Relaxed crystal structures

ZrMoN (P4/nmm), relaxed in r2SCAN:
{"group": "P4/nmm", "origin": 2, "cell": {"a": 3.215, "c": 7.812}, "sites": [["Zr", "2c", 0.25, 0.25, 0.1567], ["Mo", "2c", 0.25, 0.25, 0.5839], ["N", "2c", 0.25, 0.25, 0.8654]]}

ZrTa3N6 (P21/m), relaxed in r2SCAN:
{"group": "P2_1/m", "cell": {"a": 8.552, "b": 3.085, "c": 8.729, "beta": 107.87}, "sites": [["Zr", "2e", 0.051, 0.25, 0.1922], ["Ta", "2e", 0.1673, 0.25, 0.5821], ["Ta", "2e", 0.4344, 0.25, 0.326], ["Ta", "2e", 0.6846, 0.25, 0.0153], ["N", "2e", 0.1278, 0.25, 0.9645], ["N", "2e", 0.3978, 0.25, 0.5623], ["N", "2e", 0.4747, 0.25, 0.1096], ["N", "2e", 0.73, 0.25, 0.7666], ["N", "2e", 0.7993, 0.25, 0.2554], ["N", "2e", 0.9206, 0.25, 0.5903]]}

ZrTa3N6 (P21/m), relaxed in r2SCAN:
{"group": "P2_1/m", "cell": {"a": 8.259, "b": 3.047, "c": 8.145, "beta": 90.48}, "sites": [["Zr", "2e", 0.3087, 0.25, 0.5053], ["Ta", "2e", 0.8059, 0.25, 1.004], ["Ta", "2e", 0.9863, 0.25, 0.3134], ["Ta", "2e", 0.4809, 0.25, 0.1848], ["N", "2e", 0.0385, 0.25, 0.8744], ["N", "2e", 0.5455, 0.25, 0.6384], ["N", "2e", 0.8854, 0.25, 0.5549], ["N", "2e", 0.3819, 0.25, 0.948], ["N", "2e", 0.2242, 0.25, 0.1884], ["N", "2e", 0.7388, 0.25, 0.2864]]}

PtTi3N2 (P63/mmc), relaxed in r2SCAN:
{"group": "P6_3/mmc", "cell": {"a": 2.992, "c": 18.012}, "sites": [["Pt", "2b", 0, 0, 0.25], ["Ti", "2a", 0, 0, 0], ["Ti", "4f", "1/3", "2/3", 0.1314], ["N", "4f", "1/3", "2/3", 0.5696]]}

Ca2IrN2 (I4/mmm), relaxed in r2SCAN:
{"group": "I4/mmm", "cell": {"a": 3.639, "c": 12.132}, "sites": [["Ca", "4e", 0, 0, 0.3521], ["Ir", "2a", 0, 0, 0], ["N", "4e", 0, 0, 0.1524]]}
